Relaxed surfaces of Rh4Zn3Sb (I4/mmm)

Miller indices refer to the conventional cell with roughly a = 4.4 Å, c = 12.2 Å. A slab's termination, or an adsorbate's site, needn't be the most stable one. Unless it was free, the lattice is the bulk crystal's, which may come from another functional.

A (112) slab (12 Rh, 3 Sb and 9 Zn atoms), relaxed in RPBE:
24
Lattice="6.2281 0 0 0 6.8945 0 0 0 22.6074" pbc="T T F"
Zn 0 1.189 7.337
Rh 1.56 6.137 8.069
Rh 4.668 6.137 8.069
Sb 3.114 4.024 8.342
Zn 0 4.071 8.371
Rh 1.557 2.041 9.215
Rh 4.671 2.041 9.215
Zn 3.114 0.03 9.989
Zn 0 6.766 10.001
Rh 1.579 4.717 10.575
Rh 4.649 4.717 10.575
Sb 0 2.675 11.304
Zn 3.114 2.675 11.304
Rh 1.579 0.633 12.033
Rh 4.649 0.633 12.033
Zn 3.114 5.32 12.618
Zn 0 5.479 12.606
Rh 1.557 3.309 13.392
Rh 4.671 3.309 13.392
Zn 0 1.279 14.237
Sb 3.114 1.326 14.266
Rh 1.56 6.107 14.539
Rh 4.668 6.107 14.539
Zn 0 4.161 15.27

A (112) slab with O added as an adsorbate (1 O, 12 Rh, 3 Sb and 9 Zn atoms), relaxed in RPBE with the first 15 atoms held:
25
Lattice="6.2281 0 0 0 6.8945 0 0 0 22.6074" pbc="T T F"
Zn 0 1.189 6.087
Rh 1.56 6.137 6.819
Rh 4.668 6.137 6.819
Sb 3.114 4.024 7.092
Zn 0 4.071 7.121
Rh 1.557 2.041 7.965
Rh 4.671 2.041 7.965
Zn 3.114 0.03 8.739
Zn 0 6.766 8.751
Rh 1.579 4.717 9.325
Rh 4.649 4.717 9.325
Sb 0 2.675 10.054
Zn 3.114 2.675 10.054
Rh 1.579 0.633 10.783
Rh 4.649 0.633 10.783
Zn 0 5.483 11.339
Zn 3.114 5.371 11.409
Rh 1.578 3.336 12.11
Rh 4.65 3.336 12.11
Zn 0 1.376 12.914
Sb 3.114 1.334 13.047
Rh 1.454 6.16 13.373
Rh 4.774 6.161 13.374
Zn 0 3.847 14.058
O 0 5.661 14.75

A (112) slab with O added as an adsorbate (1 O, 12 Rh, 3 Sb and 9 Zn atoms), relaxed in RPBE with the first 15 atoms held:
25
Lattice="6.2281 0 0 0 6.8945 0 0 0 22.6074" pbc="T T F"
Zn 0 1.189 6.087
Rh 1.56 6.137 6.819
Rh 4.668 6.137 6.819
Sb 3.114 4.024 7.092
Zn 0 4.071 7.121
Rh 1.557 2.041 7.965
Rh 4.671 2.041 7.965
Zn 3.114 0.03 8.739
Zn 0 6.766 8.751
Rh 1.579 4.717 9.325
Rh 4.649 4.717 9.325
Sb 0 2.675 10.054
Zn 3.114 2.675 10.054
Rh 1.579 0.633 10.783
Rh 4.649 0.633 10.783
Zn 3.114 5.346 11.306
Zn 0 5.513 11.425
Rh 1.524 3.345 12.104
Rh 4.704 3.345 12.104
Zn 0 1.187 12.956
Sb 3.114 1.447 12.954
Rh 1.736 6.043 13.43
Rh 4.492 6.043 13.43
Zn 0 4.192 14.002
O 3.114 5.32 14.579

A (112) slab with CO added as an adsorbate (1 C, 1 O, 12 Rh, 3 Sb and 9 Zn atoms), relaxed in RPBE with the first 15 atoms held:
26
Lattice="6.2281 0 0 0 6.8945 0 0 0 22.6074" pbc="T T F"
Zn 0 1.189 6.087
Rh 1.56 6.137 6.819
Rh 4.668 6.137 6.819
Sb 3.114 4.024 7.092
Zn 0 4.071 7.121
Rh 1.557 2.041 7.965
Rh 4.671 2.041 7.965
Zn 3.114 0.03 8.739
Zn 0 6.766 8.751
Rh 1.579 4.717 9.325
Rh 4.649 4.717 9.325
Sb 0 2.675 10.054
Zn 3.114 2.675 10.054
Rh 1.579 0.633 10.783
Rh 4.649 0.633 10.783
Zn 3.114 5.32 11.336
Zn 0 5.498 11.427
Rh 1.524 3.302 12.132
Rh 4.704 3.302 12.132
Zn 0 1.178 12.961
Sb 3.114 1.374 12.971
Rh 1.723 6.02 13.415
Rh 4.506 6.021 13.415
Zn 0 4.202 14.041
C 3.114 5.331 14.728
O 3.117 4.842 15.805

A (112) slab with CO added as an adsorbate (1 C, 1 O, 12 Rh, 3 Sb and 9 Zn atoms), relaxed in RPBE with the first 15 atoms held:
26
Lattice="6.2281 0 0 0 6.8945 0 0 0 22.6074" pbc="T T F"
Zn 0 1.189 6.087
Rh 1.56 6.137 6.819
Rh 4.668 6.137 6.819
Sb 3.114 4.024 7.092
Zn 0 4.071 7.121
Rh 1.557 2.041 7.965
Rh 4.671 2.041 7.965
Zn 3.114 0.03 8.739
Zn 0 6.766 8.751
Rh 1.579 4.717 9.325
Rh 4.649 4.717 9.325
Sb 0 2.675 10.054
Zn 3.114 2.675 10.054
Rh 1.579 0.633 10.783
Rh 4.649 0.633 10.783
Zn 3.125 5.347 11.377
Zn 6.224 5.512 11.387
Rh 1.549 3.346 12.115
Rh 4.674 3.328 12.093
Zn 0.012 1.31 12.994
Sb 3.101 1.401 12.982
Rh 1.605 6.156 13.308
Rh 4.634 6.178 13.461
Zn 0.011 4.203 13.946
C 4.37 5.939 15.287
O 4.169 5.846 16.431
